Relaxed structures: P-4m2 Si3Ge(112) [diamond structure (110)] on R-3m GeSb2Te4(0001)

3 cells of Si3Ge(112) on 8 of GeSb2Te4(0001), with [11-1] along [10-10]; the film is strained by +3.8% and −4.9% in the plane and −0.4% along its normal. The learned potential PET-MAD placed the film on the substrate, for up to three pairs of terminations. DFT then relaxed up to 6 Å on each side of the interface, with the rest of the substrate held and the rest of the film rigid, and the same atoms of each slab alone.

The strained slab of P-4m2 Si3Ge(112) [diamond structure (110)] alone (Ge36H12Si108), relaxed in r2SCAN+rVV10:
156
Lattice="0 7.3783 0 -17.0393 0 0 0 0 35.84" pbc="T T F"
Ge -13.184 3.553 6.521
Ge -7.505 3.553 6.52
Ge -1.825 3.553 6.521
Si -12.994 7.187 6.78
Si -7.314 7.187 6.78
Si -1.635 7.187 6.781
Si -11.927 1.744 7.37
Si -6.248 1.745 7.37
Si -0.568 1.745 7.371
Si -11.859 5.299 7.405
Si -6.18 5.299 7.405
Si -0.5 5.299 7.405
Si -14.339 7.186 8.72
Si -8.659 7.186 8.719
Si -2.98 7.186 8.72
Ge -15.729 1.709 8.781
Ge -10.049 1.709 8.78
Ge -4.37 1.71 8.78
Si -14.224 3.536 8.767
Si -8.544 3.536 8.766
Si -2.865 3.536 8.767
Si -15.711 5.323 8.819
Si -10.031 5.323 8.818
Si -4.352 5.323 8.818
Si -11.476 1.684 10.747
Si -5.797 1.684 10.747
Si -0.117 1.684 10.747
Si -12.918 3.511 10.727
Si -7.239 3.511 10.726
Si -1.559 3.511 10.726
Si -11.487 5.348 10.711
Si -5.807 5.348 10.712
Si -0.127 5.348 10.712
Ge -12.961 7.21 10.698
Ge -7.281 7.21 10.698
Ge -1.601 7.21 10.698
Si -14.311 3.496 12.64
Si -8.631 3.496 12.64
Si -2.951 3.496 12.64
Si -15.763 1.672 12.658
Si -10.083 1.672 12.658
Si -4.403 1.672 12.658
Ge -15.766 5.358 12.662
Ge -10.086 5.358 12.662
Ge -4.407 5.358 12.662
Si -14.316 7.222 12.68
Si -8.636 7.222 12.68
Si -2.956 7.222 12.68
Si -11.471 1.661 14.571
Si -5.791 1.661 14.571
Si -0.111 1.661 14.571
Ge -12.926 3.522 14.593
Ge -7.247 3.522 14.593
Ge -1.567 3.522 14.593
Si -11.476 5.386 14.611
Si -5.796 5.386 14.611
Si -0.116 5.386 14.611
Si -12.923 7.215 14.589
Si -7.243 7.215 14.589
Si -1.563 7.215 14.589
Ge -15.766 1.686 16.524
Ge -10.086 1.686 16.524
Ge -4.407 1.686 16.524
Si -14.316 3.551 16.542
Si -8.636 3.551 16.542
Si -2.956 3.551 16.542
Si -15.763 5.379 16.52
Si -10.083 5.379 16.52
Si -4.403 5.379 16.52
Si -14.311 7.203 16.502
Si -8.631 7.203 16.502
Si -2.951 7.203 16.502
Si -11.471 5.367 18.433
Si -5.791 5.367 18.433
Si -0.111 5.367 18.433
Si -11.476 1.715 18.473
Si -5.796 1.715 18.473
Si -0.116 1.715 18.473
Si -12.923 3.543 18.451
Si -7.243 3.543 18.451
Si -1.563 3.543 18.451
Ge -12.926 7.228 18.454
Ge -7.247 7.228 18.454
Ge -1.567 7.228 18.454
Si -15.763 1.707 20.382
Si -10.083 1.707 20.382
Si -4.403 1.707 20.382
Si -14.311 3.531 20.363
Si -8.631 3.531 20.363
Si -2.951 3.531 20.363
Ge -15.766 5.392 20.385
Ge -10.086 5.392 20.385
Ge -4.407 5.392 20.385
Si -14.316 7.257 20.404
Si -8.636 7.257 20.404
Si -2.956 7.257 20.404
Si -11.471 1.695 22.294
Si -5.791 1.695 22.294
Si -0.111 1.695 22.294
Ge -12.926 3.556 22.316
Ge -7.247 3.556 22.316
Ge -1.567 3.556 22.316
Si -11.476 5.421 22.335
Si -5.796 5.421 22.335
Si -0.116 5.421 22.335
Si -12.923 7.249 22.313
Si -7.243 7.249 22.313
Si -1.563 7.249 22.313
Ge -15.763 1.705 24.243
Ge -10.083 1.705 24.243
Ge -4.403 1.705 24.243
Si -15.766 5.404 24.237
Si -10.086 5.404 24.237
Si -4.407 5.404 24.237
Si -14.308 7.217 24.218
Si -8.629 7.217 24.218
Si -2.949 7.217 24.218
Si -14.322 3.579 24.26
Si -8.642 3.579 24.26
Si -2.962 3.579 24.26
Si -11.472 5.373 26.146
Si -5.792 5.373 26.146
Si -0.112 5.373 26.146
Si -11.488 1.73 26.181
Si -5.808 1.73 26.181
Si -0.128 1.73 26.181
Si -12.921 3.556 26.152
Si -7.242 3.556 26.152
Si -1.562 3.556 26.152
Ge -12.929 7.237 26.177
Ge -7.249 7.237 26.177
Ge -1.569 7.237 26.177
Si -15.749 1.723 28.048
Si -10.07 1.723 28.048
Si -4.39 1.723 28.048
Si -14.304 3.525 28.044
Si -8.624 3.525 28.044
Si -2.945 3.525 28.044
Ge -15.743 5.374 28.062
Ge -10.064 5.374 28.062
Ge -4.384 5.374 28.062
Si -14.363 7.26 28.081
Si -8.683 7.26 28.081
Si -3.003 7.26 28.081
H -16.564 1.76 29.301
H -10.884 1.76 29.301
H -5.205 1.76 29.301
H -13.479 3.522 29.289
H -7.799 3.522 29.289
H -2.119 3.522 29.289
H -16.615 5.336 29.329
H -10.935 5.336 29.329
H -5.255 5.336 29.329
H -13.519 7.259 29.313
H -7.839 7.259 29.313
H -2.16 7.259 29.313
